HfCu3S4 (P-43m)

HfCu3S4 was derived from TiCu3S4 (P-43m; itself a constructed crystal) by replacing Ti by Hf.

r2SCAN: meta-GGA DFT, gave the structure
PBEsol: plane-wave DFT, relaxed for itself

Computing times, on virtual CPUs of a shared AMD EPYC server
Method | k-points | One run
r2SCAN | 7×7×7 | 49 s on 1 CPU
PBEsol | 7×7×7 | 24 s on 1 CPU
r2SCAN+SOC | 7×7×7 | 84 s on 2 CPUs
HSE06 | 6×6×6 | 48 s on 6 CPUs
HSE12s+SOC | 6×6×6 | 6.5 min on 16 CPUs
One run is the wall time to compute the 8-atom cell from scratch, at fixed geometry with those k-points, plus any analysis of its bands, orbitals and charges, which differs between methods.

The formation energy's elemental references include the S8 molecule. The resistivity is only the part that phonons cause in a perfect, ordered crystal, by the Boltzmann equation with harmonic phonons and no thermal expansion. In tests, half of 74 compounds measured 1.1 to 2 times r2SCAN's value, or 1.2 to 2.1 times PBEsol's, in part from their defects. A quarter measured more, carbides often several times as much, and a few about a third less than was computed. Spin-orbit coupling is left out, and can matter with Hf: in tests with Ta, W, Re, Ir and Pt, leaving it out put the resistivity 4 to 36% low. With a mean free path under about 3 nm a real metal's resistivity begins to saturate. That is left out, and may be why PBEsol puts titanium's and vanadium's about 25% high. Vanadium's is 60% high in r2SCAN, which makes its coupling too strong.

The crystal is cubic (P-43m). Its primitive cell in JSON:
{"lattice_angstrom": [[5.5331, 0.0, 0.0], [0.0, 5.5331, 0.0], [0.0, 0.0, 5.5331]], "species": ["S", "S", "S", "S", "Hf", "Cu", "Cu", "Cu"], "fractional": [[0.2521, 0.2521, 0.2521], [0.2521, 0.7479, 0.7479], [0.7479, 0.7479, 0.2521], [0.7479, 0.2521, 0.7479], [0.5, 0.5, 0.5], [0.0, 0.5, 0.5], [0.5, 0.0, 0.5], [0.5, 0.5, 0.0]]}

At 0 K, r2SCAN finds no imaginary vibration in a supercell of 64 atoms, though the machine-learned potential MACE-MPA-0 finds a vibration that is very soft or unstable.

Method | Formation energy (eV/atom) | Volume per atom (Å³) | Resistivity from phonons at 300 K (mean over directions), in μΩ cm | Bulk modulus (GPa)
r2SCAN | −0.719 | 21.17 | n/a | n/a
PBEsol | −0.609 | 20.31 | 102 | 37

It has no band gap in r2SCAN, and the states at the Fermi level are mainly S p and Cu d. It has none in HSE06 or HSE12s+SOC either. The hybrid HSE12s+SOC in a DFT program disagrees on the volume per atom, giving 22.87 Å³.